Relaxed structures from a DFT study of these cases:
- the reaction Zr(PMe3)* + PMe3(g) → Zr(PMe3)2* at a top Zr atom (originally bonded to 6 F) on β-ZrF4(100)
- the reaction Zr(PMe3)2* + 4 F* → Zr vacancy + ZrF4(PMe3)2(g) at a top Zr atom (originally bonded to 6 F) on β-ZrF4(100)
- the reaction Zr* + 4 F* → Zr vacancy + ZrF4(g) at a top Zr atom (originally bonded to 6 F) on β-ZrF4(100)
- the reaction Zr* + 4 F* + 2 PMe3(g) → Zr vacancy + ZrF4(PMe3)2(g) at a top Zr atom (originally bonded to 6 F) on β-ZrF4(100)
- the etch reaction ZrF4(s) + 2 PMe3(g) → ZrF4(PMe3)2(g) of bulk ZrF4 (C2/c)
- a top Zr atom (originally bonded to 6 F) carrying 1 PMe3 on β-ZrF4(100)
- a top Zr atom (originally bonded to 6 F) carrying 2 PMe3 on β-ZrF4(100)

They can include metastable forms and reference structures, such as a clean host or a free molecule. Learned potentials proposed many of the starting structures, and made any amorphous part.

A slab (C6F128H18P2Zr32), relaxed in r2SCAN+rVV10 with the first 54 atoms held:
186
Lattice="12.5928 0 0 3.1541 12.1914 0 0 0 32.5" pbc="T T F"
F 8.293 0.229 6.013
F 3.203 1.425 6
F 3.574 6.325 6.014
F 11.076 7.521 6
F 10.513 4.226 6.604
F 6.764 6.041 6.618
F 5.794 10.322 6.604
F 14.638 12.137 6.618
F 1.495 4.386 6.896
F 9.369 10.482 6.896
F 5.878 0.895 7.079
F 13.751 6.991 7.079
F 4.005 3.724 7.285
F 11.879 9.819 7.285
Zr 4.113 1.719 7.613
Zr 2.83 5.574 7.57
Zr 11.987 7.815 7.613
Zr 10.704 11.67 7.57
F 10.845 2.102 8.087
F 6.126 8.197 8.088
F 8.74 5.354 8.188
F 4.021 11.45 8.188
F 11.486 5.972 8.32
F 6.767 12.068 8.32
F 4.787 5.819 8.4
F 12.66 11.915 8.4
Zr 11.532 0.152 8.48
Zr 10.416 4.125 8.471
Zr 6.812 6.248 8.48
Zr 5.697 10.221 8.471
F 7.436 0.999 9.049
F 2.662 2.151 9
F 2.717 7.094 9.049
F 10.536 8.247 9.001
F 0.376 1.393 9.327
F 5.309 2.244 9.284
F 8.855 3.015 9.265
F 12.305 3.808 9.312
F 6.688 4.335 9.289
F 8.249 7.488 9.327
F 13.182 8.34 9.285
F 4.135 9.111 9.265
F 7.586 9.904 9.312
F 14.561 10.431 9.289
F 2.225 4.56 9.396
F 10.1 10.656 9.396
F 10.72 0.757 10.428
Zr 7.088 2.545 10.386
Zr 1.327 2.974 10.4
F 10.132 5.055 10.414
F 6.001 6.853 10.428
Zr 2.369 8.641 10.386
Zr 9.201 9.069 10.4
F 5.413 11.15 10.414
F 6.199 0.953 11.434
F 9.723 7.288 11.44
F 1.829 1.196 11.468
F 8.64 1.643 11.489
F 3.101 3.334 11.484
F 8.03 4.056 11.455
F 14.101 7.051 11.458
F 3.922 7.74 11.49
F 10.951 9.45 11.506
F 13.479 9.587 11.521
F 3.305 10.154 11.459
F 8.668 10.752 11.527
F 12.282 2.457 11.57
F 5.623 3.464 11.568
F 13.397 4.63 11.561
F 7.58 8.548 11.57
Zr 9.386 5.397 12.33
F 5.585 9.578 12.344
Zr 4.664 11.481 12.35
F 12.211 0.095 12.375
Zr 10.615 1.464 12.366
F 10.292 3.486 12.387
F 7.499 6.197 12.36
Zr 5.878 7.56 12.375
F 12.957 11.786 12.745
F 5.092 5.68 12.758
F 11.391 5.674 12.777
F 6.663 11.777 12.802
F 2.696 5.188 13.107
F 12.485 7.878 13.11
Zr 8.688 12.079 13.142
F 4.594 1.784 13.186
Zr 4.279 3.812 13.172
Zr 13.403 5.987 13.183
Zr 12.193 9.905 13.161
F 10.565 11.261 13.173
F 6.923 1.284 13.915
F 1.469 0.631 14.018
F 9.314 1.798 13.969
F 2.618 2.854 14.038
F 8.599 4.349 13.997
F 9.395 6.76 13.953
F 4.565 7.903 13.988
F 14.12 9.72 14
F 8.38 10.113 13.992
F 3.96 10.402 13.996
F 11.814 1.842 14.117
F 6.202 3.667 14.074
F 13.086 4.077 14.109
F 2.161 7.324 14.057
F 7.081 7.963 14.072
F 10.586 8.919 14.079
F 4.929 0.149 15.093
Zr 7.82 2.736 15.076
F 4.137 4.632 15.107
F 12.668 6.347 15.107
Zr 8.859 8.407 15.114
F 12.107 10.692 15.113
Zr 0.959 2.277 15.198
Zr 3.092 8.87 15.171
F 2.724 1.466 16.142
F 9.586 3.239 16.057
F 8.286 0.954 16.167
F 6.091 2.201 16.162
F 8.055 6.761 16.166
F 3.486 7.062 16.248
F 4.857 9.222 16.22
F 9.775 10.018 16.205
F 1.888 3.856 16.314
F 10.445 7.563 16.283
F 13.908 8.384 16.259
F 15.309 10.553 16.261
F 7.458 9.166 16.437
F 12.123 3.073 16.468
F 7.36 4.232 16.489
F 0.355 0.766 16.553
Zr 4.555 1.127 17.014
Zr 3.338 5.146 17.039
Zr 11.251 11.244 17.003
Zr 12.357 7.229 17.052
F 11.481 5.354 17.177
F 5.38 5.735 17.229
F 6.798 11.489 17.195
F 4.163 3.223 17.325
F 13.27 11.689 17.313
F 14.074 6.063 17.399
F 11.907 9.299 17.426
F 9.405 12.165 17.356
Zr 10.606 3.52 17.901
Zr 7.317 5.743 17.876
Zr 6.066 9.594 17.964
Zr 15.184 11.718 18.143
H 2.009 2.078 18.239
F 9.244 5.261 18.18
F 4.599 11.083 18.238
F 11.242 1.57 18.348
F 7.142 7.661 18.43
F 8.952 2.765 18.55
F 14.965 9.865 18.642
F 4.764 8.485 18.809
F 4.484 1.184 18.908
F 3.41 5.171 18.925
F 12.207 7.193 18.935
F 11.233 11.449 18.894
H 0.95 3.218 19.088
C 1.677 2.416 19.215
F 6.822 4.981 19.528
F 7.066 10.127 19.495
F 11.422 4.042 19.552
H 2.535 2.8 19.768
H 12.006 9.747 19.93
P 0.896 1.043 20.122
H 6.199 12.132 20.192
H 13.495 8.901 20.363
C 12.833 9.723 20.627
P 13.799 11.268 20.62
C 2.305 0.228 20.933
H 8.67 0.401 20.879
H 11.885 2.578 21.089
H 3.081 9.985 21.411
C 9.574 0.275 21.475
C 12.707 1.983 21.478
H 5.147 11.523 21.467
H 2.772 0.925 21.632
H 10.059 1.244 21.564
H 12.449 9.564 21.637
H 0.864 2.665 21.886
C 15.032 10.74 21.87
H 3.058 11.55 22.242
H 12.35 1.34 22.278
H 12.459 12.101 22.469
H 14.51 10.284 22.714
